Relaxed structures: P63/mmc Co(10-11) on R-3m Bi(01-12)

4 cells of Co(10-11) on 2 of Bi(01-12), with [1-210] along [01-1-1]; the film is strained by −0.3% and −2.9% in the plane and +1.7% along its normal. The learned potential PET-MAD placed the film on the substrate, for up to three pairs of terminations. DFT then relaxed up to 6 Å on each side of the interface, with the rest of the substrate held and the rest of the film rigid, and the same atoms of each slab alone.

The interface (Bi16Co56), relaxed in r2SCAN+rVV10:
72
Lattice="0 4.7916 0 -9.0474 0 0 0 0 38.4" pbc="T T F"
Bi -4.533 3.027 7.5
Bi -0.009 3.027 7.5
Bi -6.794 0.256 7.562
Bi -2.271 0.256 7.562
Bi -6.793 0.551 10.613
Bi -2.27 0.551 10.613
Bi -4.531 2.61 10.576
Bi -0.007 2.61 10.576
Bi -9.044 2.985 13.713
Bi -4.518 2.98 13.708
Bi -6.793 0.208 13.785
Bi -2.276 0.21 13.778
Bi -8.827 1.119 16.992
Bi -4.288 1.164 16.981
Bi -2.005 3.438 17.047
Bi -6.536 3.54 17.067
Co -3.205 0.011 19.253
Co -7.7 0.139 19.266
Co -3.243 2.403 19.264
Co -7.747 2.536 19.285
Co -0.934 1.762 19.39
Co -0.899 4.16 19.407
Co -5.425 0.913 19.462
Co -5.431 3.305 19.491
Co -2.184 0.852 21.206
Co -6.696 1.853 21.24
Co -2.187 3.25 21.191
Co -6.708 4.242 21.245
Co -8.813 0.777 21.331
Co -4.285 2.004 21.399
Co -8.832 3.174 21.373
Co -4.293 4.402 21.391
Co -5.66 0.774 23.095
Co -1.141 1.998 23.067
Co -5.66 3.171 23.099
Co -1.136 4.396 23.066
Co -3.261 0.8 23.347
Co -7.793 2.011 23.341
Co -3.256 3.198 23.343
Co -7.796 4.408 23.349
Co -0.159 0.8 24.973
Co -4.682 1.998 24.973
Co -0.159 3.196 24.973
Co -4.682 4.394 24.973
Co -6.777 0.8 25.293
Co -2.253 1.998 25.293
Co -6.777 3.196 25.293
Co -2.253 4.394 25.293
Co -3.68 0.8 26.89
Co -8.204 1.998 26.89
Co -3.68 3.196 26.89
Co -8.204 4.394 26.89
Co -1.251 0.8 27.21
Co -5.775 1.998 27.21
Co -1.251 3.196 27.21
Co -5.775 4.394 27.21
Co -7.201 0.8 28.807
Co -2.677 1.998 28.807
Co -7.201 3.196 28.807
Co -2.677 4.394 28.807
Co -4.772 0.8 29.127
Co -0.248 1.998 29.127
Co -4.772 3.196 29.127
Co -0.248 4.394 29.127
Co -1.675 0.8 30.724
Co -6.198 1.998 30.724
Co -1.675 3.196 30.724
Co -6.198 4.394 30.724
Co -8.293 0.8 31.044
Co -3.769 1.998 31.044
Co -8.293 3.196 31.044
Co -3.769 4.394 31.044

The strained slab of P63/mmc Co(10-11) alone (Co56), relaxed in r2SCAN+rVV10:
56
Lattice="0 4.7916 0 -9.0474 0 0 0 0 25.6" pbc="T T F"
Co -7.733 0.822 6.944
Co -3.209 2.019 6.944
Co -7.733 3.217 6.944
Co -3.209 4.415 6.944
Co -5.38 0.821 7.222
Co -0.856 2.019 7.222
Co -5.38 3.217 7.222
Co -0.856 4.415 7.222
Co -2.205 0.821 8.842
Co -6.729 2.019 8.842
Co -2.205 3.217 8.842
Co -6.729 4.415 8.842
Co -8.854 0.821 9.109
Co -4.33 2.019 9.109
Co -8.854 3.217 9.109
Co -4.33 4.415 9.109
Co -5.716 0.821 10.737
Co -1.192 2.019 10.737
Co -5.716 3.217 10.737
Co -1.192 4.415 10.737
Co -3.327 0.821 11.035
Co -7.851 2.019 11.035
Co -3.327 3.217 11.035
Co -7.851 4.415 11.035
Co -0.216 0.821 12.64
Co -4.74 2.019 12.64
Co -0.216 3.217 12.64
Co -4.74 4.415 12.64
Co -6.835 0.821 12.96
Co -2.311 2.019 12.96
Co -6.835 3.217 12.96
Co -2.311 4.415 12.96
Co -3.737 0.821 14.557
Co -8.261 2.019 14.557
Co -3.737 3.217 14.557
Co -8.261 4.415 14.557
Co -1.308 0.821 14.877
Co -5.832 2.019 14.877
Co -1.308 3.217 14.877
Co -5.832 4.415 14.877
Co -7.259 0.821 16.474
Co -2.735 2.019 16.474
Co -7.259 3.217 16.474
Co -2.735 4.415 16.474
Co -4.83 0.821 16.794
Co -0.306 2.019 16.794
Co -4.83 3.217 16.794
Co -0.306 4.415 16.794
Co -1.732 0.821 18.391
Co -6.256 2.019 18.391
Co -1.732 3.217 18.391
Co -6.256 4.415 18.391
Co -8.351 0.821 18.711
Co -3.827 2.019 18.711
Co -8.351 3.217 18.711
Co -3.827 4.415 18.711
